Relaxed surfaces of Zr2Si3 (Pmmn)

Miller indices refer to the conventional cell with roughly a = 3.7 Å, b = 3.7 Å, c = 12.4 Å. A slab's termination, or an adsorbate's site, needn't be the most stable one. Unless it was free, the lattice is the bulk crystal's, which may come from another functional.

A (111) slab (24 Si and 16 Zr atoms), relaxed in r2SCAN:
40
Lattice="5.2512 0 0 2.5973 12.6989 0 0 0 25.2739" pbc="T T F"
Si 5.293 9.898 7.859
Si 1.333 4.94 8.297
Si 5.307 12.202 8.285
Zr 2.643 10.887 8.498
Zr 3.904 5.558 8.654
Si 3.867 8.278 8.886
Zr 6.526 7.646 9.005
Si 5.213 3.206 9.221
Zr 2.584 2.412 9.349
Si 1.254 0.037 10.209
Si 4.054 0.028 10.215
Si 2.638 9.474 10.691
Zr 5.242 10.336 10.828
Si 3.96 4.378 11.025
Zr 1.316 5.033 11.124
Zr 3.941 7.114 11.53
Si 6.56 7.729 11.681
Zr 5.24 1.868 11.83
Si 2.63 2.635 12.007
Si 3.961 12.149 12.625
Si 6.541 12.163 12.649
Si 5.275 8.979 13.266
Zr 2.665 9.746 13.443
Si 1.346 3.884 13.593
Zr 3.964 4.499 13.744
Zr 6.589 6.58 14.15
Si 3.946 7.235 14.249
Zr 2.663 1.278 14.446
Si 5.267 2.14 14.582
Si 3.851 11.585 15.059
Si 6.652 11.576 15.065
Zr 5.321 9.201 15.925
Si 2.692 8.407 16.053
Zr 1.379 3.968 16.269
Si 4.038 3.335 16.388
Zr 4.001 6.055 16.62
Zr 5.262 0.726 16.776
Si 6.572 6.673 16.977
Si 5.195 12.11 16.989
Si 2.612 1.715 17.415

A (111) slab (24 Si and 16 Zr atoms), relaxed in r2SCAN with the first 17 atoms held:
40
Lattice="5.2512 0 0 2.5973 12.6989 0 0 0 24.6019" pbc="T T F"
Zr 2.583 10.879 10.238
Si 1.285 4.943 10.325
Zr 3.91 5.583 10.46
Zr 6.536 7.659 10.899
Si 3.91 8.298 11.034
Zr 2.611 2.363 11.122
Si 5.237 3.162 11.291
Si 1.313 0.002 11.964
Si 6.536 12.697 11.963
Si 2.611 9.537 12.637
Zr 5.237 10.336 12.806
Si 3.938 4.401 12.894
Zr 1.313 5.04 13.029
Zr 3.938 7.116 13.468
Si 6.564 7.756 13.603
Zr 5.265 1.82 13.69
Si 2.64 2.62 13.859
Si 2.602 10.598 7.401
Si 3.929 5.503 7.64
Zr 5.213 11.365 7.83
Zr 1.255 6.123 7.959
Si 6.48 8.858 8.203
Zr 3.867 8.216 8.365
Si 2.559 3.754 8.528
Zr 5.189 2.989 8.676
Si 3.915 0.545 9.422
Si 1.276 0.563 9.378
Si 5.233 10.03 10.071
Si 6.56 12.142 14.449
Si 3.922 12.164 14.438
Zr 2.656 9.728 15.339
Si 5.294 8.988 15.506
Zr 4.014 4.44 15.565
Si 1.395 3.808 15.706
Zr 1.351 6.561 15.955
Zr 2.667 1.252 16.191
Si 3.944 7.164 16.289
Si 5.291 2.042 16.567
Si 4.148 11.484 16.749
Si 6.738 11.766 16.827

A (001) slab (6 Si and 4 Zr atoms), relaxed in r2SCAN with the first 3 atoms held:
10
Lattice="3.6931 0 0 0 3.7331 0 0 0 25.8816" pbc="T T F"
Zr 2.77 2.8 12.593
Si 0.923 0.933 13.41
Si 2.77 0.933 14.953
Si 2.77 2.8 7.839
Zr 0.923 0.933 8.33
Si 2.77 0.933 10.466
Si 0.923 2.8 10.457
Zr 0.923 2.8 15.561
Zr 2.77 0.933 17.777
Si 0.923 2.8 18.31

A (112) slab (30 Si and 20 Zr atoms), relaxed in r2SCAN:
50
Lattice="5.2512 0 0 -0.0565 13.4886 0 0 0 26.0082" pbc="T T F"
Si 1.26 7.215 7.386
Zr 3.835 7.757 7.822
Si 5.145 5.331 7.942
Zr 2.528 4.559 7.978
Si 5.167 12.301 8.067
Si 1.293 1.991 8.301
Si 3.838 2.016 8.282
Si 3.81 10.421 8.515
Zr 1.187 9.755 8.583
Zr 2.545 13.041 8.606
Si 3.894 6.139 9.93
Zr 5.199 3.532 10.229
Zr 1.257 6.785 10.164
Si 1.303 1.024 10.606
Si 3.893 1.026 10.609
Si 2.578 4.212 10.578
Si 2.577 11.207 10.55
Zr 3.879 8.747 10.939
Zr 5.177 12.014 10.909
Si 1.25 9.351 11.227
Si 1.281 5.155 12.37
Zr 3.905 5.759 12.606
Zr 2.625 2.488 12.69
Si 1.299 0.009 13.016
Si -0.002 3.217 12.983
Si 5.197 10.272 13.026
Si 3.895 13.48 12.992
Zr 2.569 11.001 13.318
Zr 1.29 7.729 13.402
Si 3.914 8.334 13.638
Si 3.945 4.137 14.781
Zr 0.018 1.474 15.099
Zr 1.316 4.742 15.069
Si 2.616 9.276 15.43
Si 1.301 12.463 15.399
Si 3.892 12.465 15.402
Si 2.618 2.282 15.458
Zr 3.938 6.703 15.844
Zr -0.005 9.957 15.78
Si 1.3 7.35 16.078
Zr 2.65 0.448 17.402
Zr 4.007 3.733 17.425
Si 1.385 3.067 17.493
Si 1.357 11.473 17.726
Si 3.901 11.497 17.707
Si 0.028 1.188 17.941
Zr 2.667 8.93 18.03
Si 0.049 8.157 18.066
Zr 1.359 5.732 18.186
Si 3.935 6.274 18.623

A (011) slab (18 Si and 12 Zr atoms), relaxed in r2SCAN:
30
Lattice="3.7331 0 0 0 12.9618 0 0 0 25.7063" pbc="T T F"
Si 2.8 4.42 7.497
Zr 0.933 6.232 8.224
Si 2.8 0.71 8.589
Si 0.933 9.073 8.831
Zr 0.933 2.889 9.027
Zr 2.8 11.147 9.619
Si 2.8 5.096 9.736
Si 0.933 0.269 10.124
Zr 2.8 7.78 10.471
Si 2.8 3.051 11.028
Si 0.933 9.822 11.07
Zr 0.933 5.206 11.661
Si 2.8 12.678 11.996
Si 0.933 7.878 12.46
Zr 0.933 1.801 12.622
Zr 2.8 10.109 13.084
Si 2.8 4.032 13.246
Si 0.933 12.194 13.71
Zr 2.8 6.703 14.046
Si 2.8 2.088 14.636
Si 0.933 8.859 14.679
Zr 0.933 4.13 15.236
Si 2.8 11.641 15.582
Si 0.933 6.814 15.97
Zr 0.933 0.763 16.088
Zr 2.8 9.021 16.68
Si 2.8 2.836 16.875
Si 0.933 11.2 17.117
Zr 2.8 5.677 17.482
Si 0.933 7.489 18.209

A (010) slab (18 Si and 12 Zr atoms), relaxed in r2SCAN:
30
Lattice="3.7331 0 0 0 12.4246 0 0 0 24.2327" pbc="T T F"
Si 0.933 3.235 7.372
Si 2.8 8.106 7.416
Zr 2.8 5.201 7.578
Zr 0.933 10.234 7.627
Si 2.8 12.331 7.679
Zr 2.8 2.191 9.229
Si 0.933 4.538 9.326
Zr 0.933 7.309 9.34
Si 0.933 12.404 9.294
Si 2.8 9.465 9.373
Si 0.933 2.957 11.133
Si 2.8 0.011 11.222
Zr 2.8 5.159 11.165
Si 2.8 7.945 11.215
Zr 0.933 10.271 11.245
Zr 2.8 2.154 12.988
Si 0.933 4.479 13.018
Si 0.933 12.413 13.01
Zr 0.933 7.265 13.068
Si 2.8 9.468 13.1
Si 2.8 0.021 14.939
Si 0.933 2.96 14.86
Zr 2.8 5.115 14.893
Si 2.8 7.886 14.907
Zr 0.933 10.234 15.004
Si 0.933 0.093 16.553
Zr 2.8 2.19 16.606
Zr 0.933 7.223 16.655
Si 0.933 4.319 16.817
Si 2.8 9.189 16.861

A (113) slab (30 Si and 20 Zr atoms), relaxed in r2SCAN:
50
Lattice="5.2512 0 0 2.5408 14.7108 0 0 0 26.0895" pbc="T T F"
Si 3.931 6.682 7.581
Zr 5.201 4.088 7.771
Si 2.588 4.707 7.834
Zr 1.259 7.107 8.127
Si 5.274 1.495 8.66
Si 2.595 11.521 9.073
Zr 3.862 8.965 9.176
Si 6.474 9.624 9.21
Zr 5.21 12.162 9.724
Zr 2.608 2.509 9.805
Si 3.926 14.581 9.785
Si 6.419 14.616 9.78
Si 1.353 5.209 9.944
Si 5.248 3.301 10.301
Zr 3.949 5.768 10.255
Zr 6.539 7.586 11.348
Si 5.237 10.071 11.383
Si 3.91 8.136 11.728
Zr 2.584 10.81 11.832
Zr 5.267 1.09 11.99
Si 3.908 13.289 11.959
Si 6.496 13.296 11.96
Si 3.913 3.781 12.182
Si 2.639 1.749 12.424
Zr 1.309 4.337 12.497
Zr 3.942 6.156 13.592
Si 2.612 8.745 13.666
Si 1.338 6.713 13.907
Zr 5.235 9.404 14.099
Si 3.884 11.916 14.131
Si 6.547 11.908 14.129
Zr 5.208 14.395 14.257
Si 1.341 2.357 14.362
Si 5.265 0.423 14.707
Zr 3.964 2.908 14.742
Zr 1.302 4.726 15.834
Si 5.254 7.193 15.789
Si 3.898 5.285 16.145
Zr 2.643 7.984 16.284
Si 3.866 10.623 16.304
Si 6.624 10.589 16.31
Zr 2.582 13.042 16.366
Si 4.029 0.869 16.88
Zr 1.39 1.529 16.913
Si 5.197 13.684 17.017
Si 5.229 8.999 17.429
Zr 3.992 3.387 17.963
Si 2.664 5.787 18.255
Zr 5.302 6.406 18.319
Si 1.32 3.812 18.509

A (110) slab (24 Si and 16 Zr atoms), relaxed in r2SCAN with the first 20 atoms held:
40
Lattice="5.2512 0 0 0 12.4246 0 0 0 24.189" pbc="T T F"
Zr 0.014 2.138 10.125
Si 2.64 2.955 10.125
Si 0.014 9.47 10.125
Zr 2.64 10.287 10.125
Si 3.967 0.002 11.438
Si 1.341 4.498 11.438
Zr 3.967 5.151 11.438
Zr 1.341 7.273 11.438
Si 3.967 7.927 11.438
Si 1.341 12.422 11.438
Zr 2.668 2.138 12.751
Si 0.042 2.955 12.751
Si 2.668 9.47 12.751
Zr 0.042 10.287 12.751
Si 1.369 0.002 14.064
Si 3.995 4.498 14.064
Zr 1.369 5.151 14.064
Zr 3.995 7.273 14.064
Si 1.369 7.927 14.064
Si 3.995 12.422 14.064
Si 0.025 3.002 7.406
Si 2.651 9.423 7.406
Zr 2.636 2.15 7.659
Zr 0.01 10.275 7.659
Si 3.899 4.531 8.559
Si 1.273 7.894 8.559
Zr 1.286 5.101 8.831
Zr 3.911 7.323 8.831
Si 3.94 0.007 8.855
Si 1.314 12.417 8.855
Zr 0.111 2.188 15.389
Zr 2.737 10.237 15.389
Si 2.746 2.926 15.64
Si 0.12 9.499 15.64
Si 1.557 0.118 16.457
Si 4.183 12.306 16.457
Zr 4.048 5.189 16.608
Zr 1.423 7.236 16.608
Si 1.384 4.497 16.823
Si 4.009 7.928 16.823
